Relaxed structures: Fd-3m C(110) on F-43m ZnS(110)

9 cells of C(110) on 4 of ZnS(110), with [1-1-4] along [1-10]; the film is strained by +0.6% and +0.6% in the plane and +0.0% along its normal. The learned potential PET-MAD placed the film on the substrate, for up to three pairs of terminations. DFT then relaxed up to 6 Å on each side of the interface, with the rest of the substrate held and the rest of the film rigid, and the same atoms of each slab alone.

The interface (C198H18S40Zn40), relaxed in r2SCAN+rVV10:
296
Lattice="7.595 0 0 0 10.7409 0 0 0 46.08" pbc="T T F"
S 3.796 4.121 6.89
S 7.593 4.121 6.89
S 3.796 9.491 6.89
S 7.593 9.491 6.89
Zn 1.896 3.067 7.455
Zn 5.693 3.067 7.455
Zn 1.896 8.438 7.455
Zn 5.693 8.438 7.455
Zn 0.002 5.366 8.831
Zn 3.799 5.366 8.831
Zn 0.002 10.737 8.831
Zn 3.799 10.737 8.831
S 1.9 1.343 8.932
S 5.697 1.343 8.932
S 1.9 6.714 8.932
S 5.697 6.714 8.932
Zn 1.9 2.696 10.838
Zn 5.697 2.696 10.838
S 0.001 4.047 10.789
S 3.799 4.047 10.789
Zn 1.9 8.066 10.838
Zn 5.697 8.066 10.838
S 0.001 9.418 10.789
S 3.799 9.418 10.789
Zn 0 0 12.709
Zn 3.798 0 12.709
S 1.899 1.343 12.709
S 5.696 1.343 12.709
Zn 0 5.37 12.709
Zn 3.798 5.37 12.709
S 1.899 6.713 12.709
S 5.696 6.713 12.709
Zn 1.899 2.685 14.608
Zn 5.696 2.685 14.608
S 0 4.028 14.608
S 3.798 4.028 14.608
Zn 1.899 8.056 14.608
Zn 5.696 8.056 14.608
S 0 9.398 14.608
S 3.798 9.398 14.608
Zn 0 0 16.506
Zn 3.798 0 16.506
S 1.899 1.343 16.506
S 5.696 1.343 16.506
Zn 0 5.37 16.506
Zn 3.798 5.37 16.506
S 1.899 6.713 16.506
S 5.696 6.713 16.506
Zn 1.899 2.685 18.405
Zn 5.696 2.685 18.405
S 0 4.028 18.405
S 3.798 4.028 18.405
Zn 1.899 8.056 18.405
Zn 5.696 8.056 18.405
S 0 9.398 18.405
S 3.798 9.398 18.405
Zn 7.587 0.022 20.277
Zn 3.802 0.06 20.286
S 1.872 1.36 20.317
S 5.707 1.357 20.323
Zn 3.86 5.294 20.349
Zn 7.567 5.429 20.259
S 1.964 6.642 20.292
S 5.676 6.729 20.312
Zn 2.105 8.189 21.943
S 0.091 9.239 22.033
S 7.487 4.11 22.131
Zn 1.729 2.751 22.2
S 3.76 3.918 22.201
S 3.891 9.542 22.218
Zn 5.706 2.64 22.286
Zn 5.732 7.951 22.29
Zn 0.777 10.343 23.873
S 6.281 1.147 24.007
S 4.63 7.066 24.123
S 1.922 1.591 24.158
Zn 3.312 4.641 24.335
Zn 7.021 4.608 24.301
Zn 4.984 9.846 24.336
S 0.396 6.937 24.449
C 0.854 2.03 25.65
C 7.232 1.046 25.7
C 0.503 3.53 25.691
C 1.733 4.463 25.689
C 5.572 6.911 25.729
C 6.433 9.339 25.699
C 0.035 10.286 25.713
C 4.754 4.545 25.843
C 5.923 5.443 25.83
C 1.344 5.976 25.827
C 6.813 7.828 25.751
C 2.304 8.239 25.935
C 3.385 9.192 25.924
C 4.202 0.787 25.967
C 3.955 2.19 25.973
C 5.019 3.138 25.97
C 2.55 6.856 25.958
C 3.125 10.586 26.025
C 2.081 0.205 26.985
C 5.204 0.422 27.007
C 6.419 1.351 26.985
C 1.697 1.686 26.971
C 2.927 2.589 26.971
C 6.04 2.824 26.992
C 7.269 3.746 26.999
C 2.562 4.093 26.989
C 3.831 4.94 27.03
C 6.823 5.221 27.031
C 3.487 6.427 27.011
C 4.729 7.31 26.996
C 0.045 7.616 27.033
C 1.273 8.553 26.989
C 4.361 8.798 27.014
C 5.607 9.665 27.004
C 0.862 10.028 26.985
C 0.466 6.152 27.058
C 4.293 0.762 28.278
C 7.246 1.056 28.267
C 0.896 1.965 28.264
C 3.855 2.264 28.272
C 5.131 3.15 28.278
C 0.491 3.452 28.274
C 1.746 4.352 28.276
C 4.706 4.637 28.277
C 5.976 5.524 28.286
C 1.332 5.838 28.287
C 2.597 6.738 28.289
C 5.561 7.017 28.273
C 6.813 7.925 28.286
C 2.172 8.23 28.273
C 3.448 9.117 28.275
C 6.405 9.408 28.285
C 0.061 10.31 28.275
C 3.021 10.613 28.275
C 2.176 0.168 29.533
C 5.13 0.466 29.533
C 6.396 1.361 29.533
C 1.754 1.659 29.533
C 3.02 2.554 29.533
C 5.974 2.853 29.533
C 7.24 3.748 29.533
C 2.598 4.046 29.533
C 3.864 4.941 29.533
C 6.818 5.24 29.533
C 0.488 6.135 29.533
C 3.442 6.433 29.533
C 4.708 7.328 29.533
C 0.067 7.627 29.533
C 1.332 8.522 29.533
C 4.286 8.82 29.533
C 5.552 9.715 29.533
C 0.91 10.014 29.533
C 4.286 0.764 30.792
C 7.24 1.063 30.792
C 0.91 1.958 30.792
C 3.864 2.256 30.792
C 5.13 3.151 30.792
C 0.488 3.45 30.792
C 1.754 4.345 30.792
C 4.708 4.643 30.792
C 5.974 5.538 30.792
C 1.332 5.837 30.792
C 2.598 6.732 30.792
C 5.552 7.03 30.792
C 6.818 7.925 30.792
C 2.176 8.223 30.792
C 3.442 9.118 30.792
C 6.396 9.417 30.792
C 0.067 10.312 30.792
C 3.02 10.61 30.792
C 2.176 0.168 32.051
C 5.13 0.466 32.051
C 6.396 1.361 32.051
C 1.754 1.659 32.051
C 3.02 2.554 32.051
C 5.974 2.853 32.051
C 7.24 3.748 32.051
C 2.598 4.046 32.051
C 3.864 4.941 32.051
C 6.818 5.24 32.051
C 0.488 6.135 32.051
C 3.442 6.433 32.051
C 4.708 7.328 32.051
C 0.067 7.627 32.051
C 1.332 8.522 32.051
C 4.286 8.82 32.051
C 5.552 9.715 32.051
C 0.91 10.014 32.051
C 4.286 0.764 33.309
C 7.24 1.063 33.309
C 0.91 1.958 33.309
C 3.864 2.256 33.309
C 5.13 3.151 33.309
C 0.488 3.45 33.309
C 1.754 4.345 33.309
C 4.708 4.643 33.309
C 5.974 5.538 33.309
C 1.332 5.837 33.309
C 2.598 6.732 33.309
C 5.552 7.03 33.309
C 6.818 7.925 33.309
C 2.176 8.223 33.309
C 3.442 9.118 33.309
C 6.396 9.417 33.309
C 0.067 10.312 33.309
C 3.02 10.61 33.309
C 2.176 0.168 34.568
C 5.13 0.466 34.568
C 6.396 1.361 34.568
C 1.754 1.659 34.568
C 3.02 2.554 34.568
C 5.974 2.853 34.568
C 7.24 3.748 34.568
C 2.598 4.046 34.568
C 3.864 4.941 34.568
C 6.818 5.24 34.568
C 0.488 6.135 34.568
C 3.442 6.433 34.568
C 4.708 7.328 34.568
C 0.067 7.627 34.568
C 1.332 8.522 34.568
C 4.286 8.82 34.568
C 5.552 9.715 34.568
C 0.91 10.014 34.568
C 4.286 0.764 35.821
C 7.24 1.062 35.82
C 0.911 1.957 35.821
C 3.864 2.256 35.82
C 5.13 3.151 35.821
C 0.489 3.449 35.82
C 1.755 4.344 35.821
C 4.708 4.643 35.82
C 5.974 5.538 35.821
C 1.333 5.836 35.82
C 2.599 6.731 35.821
C 5.552 7.03 35.82
C 6.818 7.924 35.821
C 2.176 8.223 35.82
C 3.442 9.118 35.821
C 6.396 9.416 35.82
C 0.067 10.311 35.821
C 3.02 10.61 35.82
C 2.173 0.168 37.076
C 5.133 0.464 37.076
C 6.393 1.361 37.076
C 1.758 1.657 37.076
C 3.017 2.555 37.076
C 5.977 2.851 37.076
C 7.237 3.748 37.076
C 2.602 4.044 37.076
C 3.861 4.941 37.076
C 6.821 5.238 37.076
C 0.485 6.135 37.076
C 3.446 6.431 37.076
C 4.705 7.328 37.076
C 0.07 7.625 37.076
C 1.329 8.522 37.076
C 4.29 8.818 37.076
C 5.549 9.715 37.076
C 0.914 10.011 37.076
C 4.267 0.77 38.301
C 7.259 1.055 38.3
C 0.892 1.964 38.301
C 3.884 2.249 38.3
C 5.111 3.157 38.301
C 0.508 3.442 38.3
C 1.736 4.351 38.301
C 4.728 4.636 38.3
C 5.955 5.544 38.301
C 1.352 5.829 38.3
C 2.58 6.737 38.301
C 5.572 7.023 38.3
C 6.799 7.931 38.301
C 2.196 8.216 38.3
C 3.423 9.124 38.301
C 6.415 9.409 38.3
C 0.048 10.318 38.301
C 3.04 10.603 38.3
H 2.475 0.06 39.214
H 4.831 0.569 39.215
H 6.695 1.253 39.214
H 1.455 1.762 39.215
H 3.319 2.446 39.214
H 5.674 2.955 39.215
H 7.538 3.64 39.214
H 2.299 4.149 39.215
H 4.163 4.833 39.214
H 6.518 5.342 39.215
H 0.787 6.027 39.214
H 3.143 6.536 39.215
H 5.007 7.22 39.214
H 7.362 7.729 39.215
H 1.631 8.414 39.214
H 3.987 8.923 39.215
H 5.851 9.607 39.214
H 0.611 10.116 39.215

The strained slab of Fd-3m C(110) alone (C198H18), relaxed in r2SCAN+rVV10:
216
Lattice="7.595 0 0 0 10.7409 0 0 0 26.88" pbc="T T F"
C 4.207 0.801 6.808
C 7.367 1.027 6.808
C 0.832 1.994 6.808
C 3.991 2.22 6.809
C 5.05 3.188 6.809
C 0.616 3.414 6.808
C 1.675 4.382 6.808
C 4.837 4.607 6.809
C 5.895 5.576 6.809
C 1.46 5.801 6.808
C 2.52 6.768 6.808
C 5.679 6.995 6.809
C 6.739 7.963 6.808
C 2.303 8.187 6.808
C 3.363 9.155 6.808
C 6.523 9.383 6.808
C 7.584 10.349 6.808
C 3.147 10.575 6.808
C 2.166 0.182 7.855
C 5.188 0.456 7.857
C 6.386 1.374 7.856
C 1.814 1.651 7.857
C 3.013 2.568 7.859
C 6.031 2.842 7.857
C 7.23 3.76 7.857
C 2.655 4.036 7.857
C 3.856 4.952 7.857
C 6.876 5.228 7.856
C 0.48 6.146 7.857
C 3.5 6.42 7.857
C 4.697 7.34 7.857
C 0.124 7.614 7.857
C 1.322 8.533 7.855
C 4.344 8.809 7.855
C 5.541 9.729 7.856
C 0.97 10.001 7.856
C 0.93 1.958 9.15
C 5.995 5.541 9.15
C 3.463 9.117 9.149
C 0.087 10.312 9.149
C 3.043 10.605 9.15
C 4.303 0.761 9.151
C 7.265 1.06 9.151
C 3.893 2.252 9.153
C 5.149 3.154 9.151
C 0.515 3.447 9.151
C 1.774 4.345 9.15
C 4.736 4.644 9.152
C 1.359 5.835 9.152
C 2.618 6.733 9.15
C 5.579 7.03 9.151
C 6.838 7.928 9.15
C 2.201 8.223 9.15
C 6.421 9.417 9.15
C 2.199 0.168 10.402
C 5.152 0.466 10.402
C 6.418 1.361 10.402
C 1.777 1.659 10.402
C 3.043 2.554 10.402
C 5.996 2.853 10.402
C 7.262 3.748 10.402
C 2.621 4.046 10.402
C 3.887 4.941 10.402
C 6.84 5.24 10.402
C 0.511 6.135 10.402
C 3.465 6.433 10.402
C 4.73 7.328 10.402
C 0.089 7.627 10.402
C 1.355 8.522 10.402
C 4.309 8.82 10.402
C 5.574 9.715 10.402
C 0.933 10.013 10.402
C 4.309 0.764 11.661
C 7.262 1.063 11.661
C 0.933 1.958 11.661
C 3.887 2.256 11.661
C 5.152 3.151 11.661
C 0.511 3.45 11.661
C 1.777 4.345 11.661
C 4.73 4.643 11.661
C 5.996 5.538 11.661
C 1.355 5.836 11.661
C 2.621 6.731 11.661
C 5.574 7.03 11.661
C 6.84 7.925 11.661
C 2.199 8.223 11.661
C 3.465 9.118 11.661
C 6.418 9.417 11.661
C 0.089 10.312 11.661
C 3.043 10.61 11.661
C 2.199 0.168 12.919
C 5.152 0.466 12.919
C 6.418 1.361 12.919
C 1.777 1.659 12.919
C 3.043 2.554 12.919
C 5.996 2.853 12.919
C 7.262 3.748 12.919
C 2.621 4.046 12.919
C 3.887 4.941 12.919
C 6.84 5.24 12.919
C 0.511 6.135 12.919
C 3.465 6.433 12.919
C 4.73 7.328 12.919
C 0.089 7.627 12.919
C 1.355 8.522 12.919
C 4.309 8.82 12.919
C 5.574 9.715 12.919
C 0.933 10.013 12.919
C 4.309 0.764 14.178
C 7.262 1.063 14.178
C 0.933 1.958 14.178
C 3.887 2.256 14.178
C 5.152 3.151 14.178
C 0.511 3.45 14.178
C 1.777 4.345 14.178
C 4.73 4.643 14.178
C 5.996 5.538 14.178
C 1.355 5.836 14.178
C 2.621 6.731 14.178
C 5.574 7.03 14.178
C 6.84 7.925 14.178
C 2.199 8.223 14.178
C 3.465 9.118 14.178
C 6.418 9.417 14.178
C 0.089 10.312 14.178
C 3.043 10.61 14.178
C 2.199 0.168 15.437
C 5.152 0.466 15.437
C 6.418 1.361 15.437
C 1.777 1.659 15.437
C 3.043 2.554 15.437
C 5.996 2.853 15.437
C 7.262 3.748 15.437
C 2.621 4.046 15.437
C 3.887 4.941 15.437
C 6.84 5.24 15.437
C 0.511 6.135 15.437
C 3.465 6.433 15.437
C 4.73 7.328 15.437
C 0.089 7.627 15.437
C 1.355 8.522 15.437
C 4.309 8.82 15.437
C 5.574 9.715 15.437
C 0.933 10.013 15.437
C 4.309 0.764 16.69
C 7.262 1.062 16.689
C 0.933 1.957 16.69
C 3.887 2.256 16.689
C 5.153 3.151 16.69
C 0.511 3.449 16.689
C 1.777 4.344 16.69
C 4.731 4.643 16.689
C 5.997 5.537 16.69
C 1.355 5.836 16.689
C 2.621 6.731 16.69
C 5.575 7.029 16.689
C 6.84 7.924 16.69
C 2.199 8.223 16.689
C 3.465 9.118 16.69
C 6.418 9.416 16.689
C 0.089 10.311 16.69
C 3.043 10.61 16.689
C 2.196 0.168 17.945
C 5.156 0.464 17.945
C 6.415 1.361 17.945
C 1.78 1.657 17.945
C 3.039 2.554 17.945
C 6 2.851 17.945
C 7.259 3.748 17.945
C 2.624 4.044 17.945
C 3.883 4.941 17.945
C 6.844 5.238 17.945
C 0.508 6.135 17.945
C 3.468 6.431 17.945
C 4.727 7.328 17.945
C 0.093 7.624 17.945
C 1.352 8.522 17.945
C 4.312 8.818 17.945
C 5.571 9.715 17.945
C 0.936 10.011 17.945
C 4.29 0.77 19.17
C 7.282 1.055 19.169
C 0.914 1.964 19.17
C 3.906 2.249 19.169
C 5.134 3.157 19.17
C 0.531 3.442 19.169
C 1.758 4.35 19.17
C 4.75 4.636 19.169
C 5.978 5.544 19.17
C 1.375 5.829 19.169
C 2.602 6.737 19.17
C 5.594 7.022 19.169
C 6.822 7.931 19.17
C 2.219 8.216 19.169
C 3.446 9.124 19.17
C 6.438 9.409 19.169
C 0.07 10.318 19.17
C 3.062 10.603 19.169
H 2.498 0.06 20.082
H 4.853 0.568 20.084
H 6.717 1.253 20.082
H 1.478 1.762 20.084
H 3.342 2.446 20.082
H 5.697 2.955 20.084
H 7.561 3.64 20.082
H 2.321 4.149 20.084
H 4.185 4.833 20.082
H 6.541 5.342 20.084
H 0.81 6.027 20.082
H 3.165 6.536 20.084
H 5.029 7.22 20.082
H 7.385 7.729 20.084
H 1.654 8.414 20.082
H 4.009 8.922 20.084
H 5.873 9.607 20.082
H 0.634 10.116 20.084
